Relaxed point defects in CuHg2BSe4 (I-4)

Each is one defect in a periodic cell, named by the atoms that it adds and removes. Nearby atoms may have rearranged, and its site needn't be the most stable one. Unless it was free, the lattice is the bulk crystal's, which may come from another functional.

One interstitial O atom (B6Cu6Hg12OSe24, charge -2), loosely relaxed in r2SCAN:
49
Lattice="2.8876 -8.6628 -5.3831 2.8876 8.6628 -5.3831 8.6628 -2.8876 5.3831" pbc="T T T"
Se 7.182 -1.213 -9.199
Hg 5.76 -3.109 -8.036
B 8.495 -0.112 -8.013
Se 9.635 -1.372 -6.797
Se 3.955 -1.267 -6.831
Se 7.557 1.235 -6.76
Se 3.984 4.531 -6.834
Cu 2.904 -2.91 -5.387
Cu 2.913 2.932 -5.422
Cu 8.647 2.877 -5.365
Hg 5.809 -5.892 -5.262
Cu 8.68 -3.01 -5.325
Cu 14.36 -2.96 -5.339
Hg 5.708 -0.017 -5.338
O 9.396 -6.592 -4.411
Se 10.494 -3.751 -3.986
Se 7.074 -1.891 -3.965
Se 4.422 1.836 -3.962
Se 10.382 1.881 -4.041
Se 6.994 3.966 -4.029
Se 6.86 -7.835 -3.865
Se 4.544 -3.894 -3.905
Se 12.91 -1.695 -3.895
Hg 8.845 -0.048 -2.973
Hg 8.444 -5.475 -2.946
Hg 2.969 -5.735 -2.773
B 5.807 2.827 -2.764
B 11.644 -2.768 -2.658
B 5.834 -2.854 -2.635
Hg 2.958 -0.027 -2.568
Hg 8.622 5.671 -2.627
Se 6.942 1.421 -1.821
Se 10.565 -7.386 -1.456
Se 10.509 -1.537 -1.45
Se 6.884 -4.164 -1.416
Se 1.072 1.509 -1.375
Se 4.785 4.025 -1.391
Se 10.422 4.077 -1.392
Se 4.889 -1.514 -1.321
Hg 8.703 -8.679 -0.23
Hg 2.892 -2.717 -0.071
Hg 8.477 2.737 0.042
Hg 8.749 -2.829 0.096
Cu 6.016 0.371 0.169
Se 10.016 -4.706 1.497
Se 7.358 -1.11 1.546
Se 9.958 0.96 1.484
B 8.686 -5.751 2.714
B 8.697 -0.07 2.784

One interstitial O atom (B6Cu6Hg12OSe24), relaxed in r2SCAN:
49
Lattice="2.8876 -8.6628 -5.3831 2.8876 8.6628 -5.3831 8.6628 -2.8876 5.3831" pbc="T T T"
Se 7.285 -1.022 -9.278
B 8.62 0.02 -8.047
Hg 5.885 -2.833 -7.782
Se 3.978 -1.29 -6.755
Se 9.688 -1.287 -6.837
Se 7.57 1.322 -6.846
Se 3.811 4.475 -6.841
Hg 5.806 -5.834 -5.437
Cu 8.713 -2.913 -5.354
Hg 11.449 0.036 -5.352
Hg 5.847 0.039 -5.297
Cu 2.908 2.824 -5.341
Se 6.922 4.173 -4.289
Se 4.505 -3.988 -3.976
Se 7.053 -7.64 -3.91
Se 10.336 -3.974 -3.942
Se 7.106 -1.852 -3.929
Se 12.806 -1.81 -3.922
Se 4.536 1.836 -3.916
Se 10.1 1.808 -3.907
Hg 8.703 -5.783 -2.784
Hg 2.798 0.084 -2.798
B 5.936 3.049 -2.824
Hg 2.83 -5.726 -2.722
B 5.782 -2.904 -2.713
B 11.429 2.872 -2.69
B 11.596 -2.91 -2.648
Hg 8.74 -0.159 -2.535
O 7.022 2.431 -2.275
Se 4.666 -1.591 -1.571
Se 6.841 -4.203 -1.506
Se 10.341 4.197 -1.521
Se 10.459 -7.41 -1.428
Se 10.546 -1.698 -1.362
Se 1.011 1.531 -1.366
Se 4.802 4.153 -1.409
Se 7.122 1.181 -0.88
Hg 2.655 -2.64 -0.221
Cu 11.533 -5.83 0.008
Cu 5.742 -5.726 -0.033
Hg 8.637 -3.006 -0.012
Cu 11.417 5.697 -0.002
Cu 5.611 -0.324 0.174
Hg 8.984 2.837 0.267
Se 9.908 -4.786 1.463
Se 7.449 -1.118 1.472
Se 10.131 0.979 1.68
Hg 5.601 -2.893 2.514
B 8.694 -0.017 2.779

One interstitial O atom (B6Cu6Hg12OSe24, charge -1, atomic moments summing to 0.9 μB), loosely relaxed in r2SCAN:
49
Lattice="2.8876 -8.6628 -5.3831 2.8876 8.6628 -5.3831 8.6628 -2.8876 5.3831" pbc="T T T"
Se 7.212 -1.204 -9.23
Hg 5.756 -3.087 -8.079
B 8.519 -0.134 -8.018
Se 9.664 -1.378 -6.807
Se 3.959 -1.298 -6.84
Se 7.566 1.225 -6.785
Se 3.995 4.519 -6.828
Cu 8.656 -2.992 -5.355
Cu 2.913 -2.918 -5.372
Hg 5.718 -0.031 -5.375
Cu 8.665 2.849 -5.386
Cu 2.928 2.92 -5.406
Hg 5.771 -5.82 -5.317
O 9.397 -6.65 -4.413
Se 10.425 -3.778 -3.96
Se 7.084 -1.864 -3.957
Se 4.454 1.814 -3.962
Se 10.359 1.843 -4.012
Se 7.032 3.949 -4.017
Se 6.839 -7.766 -3.863
Se 4.534 -3.887 -3.867
Se 12.905 -1.736 -3.906
Hg 8.439 -5.521 -2.901
Hg 8.857 -0.092 -2.933
Hg 2.948 -5.755 -2.765
B 5.814 2.828 -2.757
B 11.641 -2.806 -2.656
B 11.571 2.896 -2.66
Hg 8.655 5.688 -2.65
B 5.85 -2.831 -2.619
Hg 2.92 0.01 -2.616
Se 7.005 1.489 -1.779
Se 10.555 -7.371 -1.45
Se 6.891 -4.156 -1.4
Se 10.531 -1.561 -1.431
Se 1.06 1.526 -1.378
Se 4.776 4.04 -1.41
Se 10.424 4.08 -1.399
Se 4.86 -1.491 -1.328
Hg 8.713 -8.675 -0.197
Hg 2.906 -2.77 -0.035
Cu 11.48 5.691 0.025
Hg 8.755 -2.836 0.111
Cu 5.882 0.426 0.106
Hg 8.512 2.798 0.11
Se 10.013 -4.717 1.5
Se 7.359 -1.087 1.523
Se 9.956 0.965 1.468
B 8.685 -0.052 2.776
